Relaxed structures: CsTiO6I

Films of CsTiO6I with (11-20) faces were cut to different thicknesses. Each has the bulk's composition, and bare surfaces. Indices refer to the conventional cell of the ordered crystal (P312). The in-plane lattice was held at the bulk's, and all atoms relaxed.

CsTiO6I (P312), relaxed in HSE06:
{"group": "P312", "cell": {"a": 5.174, "c": 6.8}, "sites": [["Cs", "1a", 0, 0, 0], ["I", "1f", "2/3", "1/3", 0.5], ["O", "6l", 0.3974, 0.0129, 0.6568], ["Ti", "1d", "1/3", "2/3", 0.5]]}

CsTiO6I (P312), relaxed in PBEsol:
{"group": "P312", "cell": {"a": 5.192, "c": 6.688}, "sites": [["Cs", "1a", 0, 0, 0], ["I", "1f", "2/3", "1/3", 0.5], ["O", "6l", 0.3956, 0.0099, 0.6622], ["Ti", "1d", "1/3", "2/3", 0.5]]}

CsTiO6I (P312), relaxed in r2SCAN+D3(BJ):
{"group": "P312", "cell": {"a": 5.173, "c": 6.712}, "sites": [["Cs", "1a", 0, 0, 0], ["I", "1f", "2/3", "1/3", 0.5], ["O", "6l", 0.3955, 0.0122, 0.6603], ["Ti", "1d", "1/3", "2/3", 0.5]]}

The (11-20) surface of CsTiO6I (P312), 5.2 Å film, relaxed in HSE06:
18
Lattice="6.8 0 0 0 8.9625 0 0 0 17.7016" pbc="T T F"
Cs 0.421 4.526 6.593
O 5.213 2.379 6.7
O 4.897 6.462 6.823
O 3.141 8.907 7.11
Ti 4.317 1.501 7.737
I 4.033 7.525 7.916
O 2.603 2.592 8.011
O 2.433 6.578 8.06
O 5.342 8.824 8.199
O 1.458 4.343 9.503
O 4.367 2.097 9.642
O 4.197 7.073 9.691
I 2.767 3.044 9.786
Ti 2.483 5.982 9.964
O 3.659 4.426 10.592
O 1.903 1.981 10.878
O 1.587 6.86 11.001
Cs 6.379 0.045 11.109

The (11-20) surface of CsTiO6I (P312), 5.2 Å film, relaxed in PBEsol:
18
Lattice="6.6881 0 0 0 8.9923 0 0 0 17.7016" pbc="T T F"
Cs 0.408 4.53 6.646
O 5.154 2.403 6.708
O 4.84 6.488 6.781
O 3.049 8.953 7.109
Ti 4.254 1.498 7.747
I 3.97 7.55 7.902
O 2.534 2.594 8.003
O 2.358 6.574 8.048
O 5.305 8.866 8.172
O 1.383 4.37 9.53
O 4.33 2.077 9.653
O 4.155 7.091 9.699
I 2.718 3.054 9.8
Ti 2.435 5.994 9.955
O 3.639 4.457 10.592
O 1.848 1.992 10.92
O 1.534 6.9 10.993
Cs 6.281 0.034 11.056

The (11-20) surface of CsTiO6I (P312), 5.2 Å film, relaxed in r2SCAN:
18
Lattice="6.7745 0 0 0 8.9812 0 0 0 17.7016" pbc="T T F"
Cs 0.429 4.545 6.611
O 5.209 2.387 6.68
O 4.858 6.463 6.814
O 3.1 8.934 7.113
Ti 4.31 1.5 7.729
I 4.004 7.541 7.915
O 2.592 2.604 7.998
O 2.393 6.585 8.066
O 5.34 8.839 8.172
O 1.434 4.348 9.53
O 4.381 2.094 9.635
O 4.182 7.095 9.703
I 2.77 3.05 9.787
Ti 2.465 5.991 9.973
O 3.674 4.443 10.589
O 1.916 1.972 10.887
O 1.565 6.877 11.022
Cs 6.345 0.054 11.091

The (11-20) surface of CsTiO6I (P312), 5.2 Å film, relaxed in r2SCAN+D3(BJ):
18
Lattice="6.7122 0 0 0 8.9603 0 0 0 17.7016" pbc="T T F"
Cs 0.453 4.544 6.584
O 5.199 2.372 6.668
O 4.813 6.429 6.836
O 3.076 8.918 7.115
Ti 4.297 1.498 7.724
I 3.966 7.523 7.927
O 2.583 2.609 7.983
O 2.348 6.58 8.075
O 5.313 8.809 8.179
O 1.399 4.329 9.523
O 4.365 2.1 9.626
O 4.129 7.089 9.719
I 2.746 3.042 9.775
Ti 2.415 5.978 9.978
O 3.636 4.438 10.587
O 1.9 1.949 10.865
O 1.513 6.852 11.034
Cs 6.259 0.064 11.118

The (11-20) surface of CsTiO6I (P312), 7.8 Å film, relaxed in HSE06:
27
Lattice="6.8 0 0 0 8.9625 0 0 0 20.2974" pbc="T T F"
O 3.683 6.513 6.213
O 4.494 2.544 6.451
O 4.826 8.838 7.244
Cs 6.71 4.45 7.314
Ti 3.811 1.567 7.556
I 3.565 7.54 7.621
O 2.373 8.926 7.568
O 2.521 2.799 8.518
O 2.333 6.503 8.621
O 4.659 7 9.013
O 4.59 1.752 9.356
O 4.482 4.411 9.623
I 3.4 2.953 10.149
Ti 3.4 5.912 10.149
Cs 0 8.85 10.149
O 2.318 4.411 10.675
O 2.21 1.752 10.942
O 2.141 7 11.284
O 4.467 6.503 11.677
O 4.279 2.799 11.78
Ti 2.989 1.567 12.742
I 3.235 7.54 12.677
O 4.427 8.926 12.73
Cs 0.091 4.45 12.984
O 1.975 8.838 13.053
O 2.306 2.544 13.846
O 3.117 6.513 14.084

The (11-20) surface of CsTiO6I (P312), 7.8 Å film, relaxed in PBEsol:
27
Lattice="6.6881 0 0 0 8.9923 0 0 0 20.2974" pbc="T T F"
O 3.557 6.546 6.179
O 4.51 2.561 6.476
O 4.769 8.875 7.214
Cs 6.615 4.439 7.405
O 2.288 0.001 7.594
Ti 3.778 1.567 7.562
I 3.476 7.573 7.612
O 2.464 2.807 8.494
O 2.236 6.523 8.64
O 4.612 7.002 9.001
O 4.559 1.742 9.357
O 4.442 4.438 9.618
I 3.344 2.961 10.149
Ti 3.344 5.941 10.149
Cs 0 8.842 10.149
O 2.246 4.438 10.679
O 2.129 1.742 10.941
O 2.076 7.002 11.296
O 4.452 6.523 11.657
O 4.224 2.807 11.804
O 4.4 0.001 12.704
Ti 2.91 1.567 12.735
I 3.212 7.573 12.685
Cs 0.073 4.439 12.893
O 1.919 8.875 13.083
O 2.178 2.561 13.821
O 3.132 6.546 14.118

The (11-20) surface of CsTiO6I (P312), 7.8 Å film, relaxed in r2SCAN:
27
Lattice="6.7745 0 0 0 8.9812 0 0 0 20.2974" pbc="T T F"
O 3.604 6.527 6.195
O 4.543 2.567 6.471
O 4.806 8.85 7.211
Cs 6.713 4.489 7.394
Ti 3.822 1.571 7.554
I 3.524 7.558 7.613
O 2.339 8.966 7.592
O 2.513 2.805 8.503
O 2.288 6.519 8.637
O 4.652 6.993 8.991
O 4.59 1.737 9.362
O 4.482 4.416 9.623
I 3.387 2.95 10.149
Ti 3.387 5.923 10.149
Cs 0 8.832 10.149
O 2.292 4.416 10.674
O 2.185 1.737 10.935
O 2.122 6.993 11.307
O 4.487 6.519 11.66
O 4.262 2.805 11.794
Ti 2.953 1.571 12.744
I 3.25 7.558 12.684
O 4.436 8.966 12.705
Cs 0.061 4.489 12.903
O 1.968 8.85 13.086
O 2.231 2.567 13.827
O 3.171 6.527 14.102

The (11-20) surface of CsTiO6I (P312), 7.8 Å film, relaxed in r2SCAN+D3(BJ):
27
Lattice="6.7122 0 0 0 8.9603 0 0 0 20.2974" pbc="T T F"
O 3.383 6.513 6.188
O 4.447 2.579 6.463
O 4.674 8.818 7.14
Cs 6.662 4.468 7.393
Ti 3.747 1.57 7.547
I 3.398 7.542 7.609
O 2.232 0.003 7.655
O 2.448 2.798 8.523
O 2.2 6.509 8.685
O 4.578 6.976 8.94
O 4.543 1.725 9.34
O 4.438 4.404 9.598
I 3.356 2.94 10.149
Ti 3.356 5.91 10.149
Cs 0 8.786 10.149
O 2.274 4.404 10.699
O 2.169 1.725 10.958
O 2.135 6.976 11.358
O 4.512 6.509 11.612
O 4.264 2.798 11.774
O 4.48 0.003 12.642
I 3.314 7.542 12.689
Ti 2.966 1.57 12.751
Cs 0.05 4.468 12.905
O 2.038 8.818 13.157
O 2.265 2.579 13.834
O 3.329 6.513 14.109

The (11-20) surface of CsTiO6I (P312), 10.4 Å film, relaxed in HSE06:
36
Lattice="6.8 0 0 0 8.9625 0 0 0 22.8933" pbc="T T F"
O 3.787 6.466 6.295
O 4.311 2.506 6.378
Cs 6.499 4.467 7.217
O 4.817 8.834 7.311
Ti 3.732 1.538 7.547
O 2.356 8.891 7.512
I 3.567 7.521 7.67
O 2.421 2.719 8.574
O 2.281 6.508 8.612
O 4.606 7.018 9.113
O 4.618 1.834 9.276
O 4.409 4.457 9.547
Cs 0.121 8.95 9.917
I 3.414 2.986 10.116
Ti 3.285 5.949 10.205
O 2.283 4.398 10.695
O 2.423 1.71 11.064
O 2.375 7.354 11.191
O 4.425 2.873 11.702
O 4.377 6.191 11.829
O 4.517 8.879 12.198
Ti 3.515 1.468 12.688
I 3.386 7.467 12.777
Cs 6.679 4.468 12.976
O 2.391 8.938 13.347
O 2.182 6.315 13.617
O 2.194 2.537 13.781
O 4.519 2.027 14.282
O 4.379 7.2 14.319
I 3.233 3.04 15.223
Ti 3.068 6.02 15.346
O 4.444 4.41 15.382
O 1.983 4.353 15.582
Cs 0.301 8.948 15.676
O 2.489 6.987 16.515
O 3.014 1.984 16.599

The (11-20) surface of CsTiO6I (P312), 10.4 Å film, relaxed in PBEsol:
36
Lattice="6.6881 0 0 0 8.9923 0 0 0 22.8933" pbc="T T F"
O 3.719 6.494 6.257
O 4.299 2.535 6.405
Cs 6.389 4.455 7.302
O 4.779 8.885 7.301
O 2.281 8.947 7.495
Ti 3.68 1.54 7.557
I 3.504 7.553 7.653
O 2.336 2.707 8.563
O 2.188 6.531 8.603
O 4.562 7.011 9.103
O 4.568 1.825 9.283
O 4.343 4.481 9.535
Cs 0.126 8.97 9.883
I 3.339 2.993 10.124
Ti 3.197 5.969 10.188
O 2.185 4.426 10.697
O 2.348 1.702 11.096
O 2.314 7.395 11.167
O 4.374 2.899 11.727
O 4.34 6.198 11.797
O 4.503 8.922 12.197
Ti 3.491 1.473 12.706
I 3.349 7.489 12.769
Cs 6.562 4.474 13.01
O 2.345 8.977 13.359
O 2.12 6.321 13.61
O 2.126 2.514 13.79
O 4.5 2.035 14.29
O 4.353 7.204 14.33
I 3.184 3.057 15.24
Ti 3.008 6.036 15.336
O 4.408 4.451 15.398
O 1.909 4.389 15.592
Cs 0.299 8.951 15.591
O 2.389 7.031 16.488
O 2.969 1.998 16.637

The (11-20) surface of CsTiO6I (P312), 10.4 Å film, relaxed in r2SCAN:
36
Lattice="6.7745 0 0 0 8.9812 0 0 0 22.8933" pbc="T T F"
O 3.759 6.474 6.278
O 4.324 2.537 6.392
Cs 6.513 4.483 7.303
O 4.807 8.859 7.291
Ti 3.72 1.543 7.545
O 2.324 8.92 7.502
I 3.543 7.539 7.657
O 2.382 2.714 8.569
O 2.24 6.519 8.604
O 4.594 7.024 9.105
O 4.599 1.824 9.282
O 4.383 4.464 9.533
Cs 0.124 8.964 9.893
I 3.384 2.987 10.118
Ti 3.25 5.96 10.196
O 2.239 4.408 10.701
O 2.397 1.701 11.078
O 2.361 7.383 11.184
O 4.413 2.892 11.71
O 4.377 6.191 11.815
O 4.535 8.898 12.192
Ti 3.524 1.469 12.698
I 3.391 7.478 12.775
Cs 6.65 4.473 13
O 2.391 8.954 13.36
O 2.175 6.315 13.611
O 2.181 2.533 13.788
O 4.535 2.028 14.289
O 4.392 7.205 14.324
I 3.231 3.049 15.236
Ti 3.054 6.034 15.348
O 4.451 4.43 15.392
O 1.968 4.368 15.602
Cs 0.261 8.974 15.59
O 2.451 7.028 16.501
O 3.016 1.983 16.615

The (11-20) surface of CsTiO6I (P312), 10.4 Å film, relaxed in r2SCAN+D3(BJ):
36
Lattice="6.7122 0 0 0 8.9603 0 0 0 22.8933" pbc="T T F"
O 3.691 6.457 6.27
O 4.307 2.551 6.413
O 4.768 8.835 7.277
Cs 6.535 4.457 7.368
Ti 3.698 1.544 7.55
O 2.287 8.908 7.515
I 3.499 7.522 7.652
O 2.349 2.708 8.574
O 2.201 6.502 8.609
O 4.557 7.006 9.095
O 4.562 1.812 9.294
O 4.351 4.451 9.537
Cs 0.118 8.934 9.908
I 3.347 2.98 10.123
Ti 3.22 5.948 10.192
O 2.203 4.4 10.7
O 2.36 1.698 11.085
O 2.337 7.37 11.181
O 4.376 2.89 11.713
O 4.352 6.178 11.809
O 4.509 8.881 12.193
Ti 3.492 1.468 12.701
I 3.365 7.46 12.77
Cs 6.594 4.454 12.985
O 2.361 8.931 13.356
O 2.15 6.292 13.6
O 2.155 2.526 13.799
O 4.511 2.022 14.284
O 4.364 7.188 14.32
I 3.213 3.042 15.241
Ti 3.015 6.024 15.344
O 4.425 4.428 15.378
Cs 0.177 8.937 15.526
O 1.944 4.355 15.616
O 2.405 7.031 16.48
O 3.022 1.977 16.623
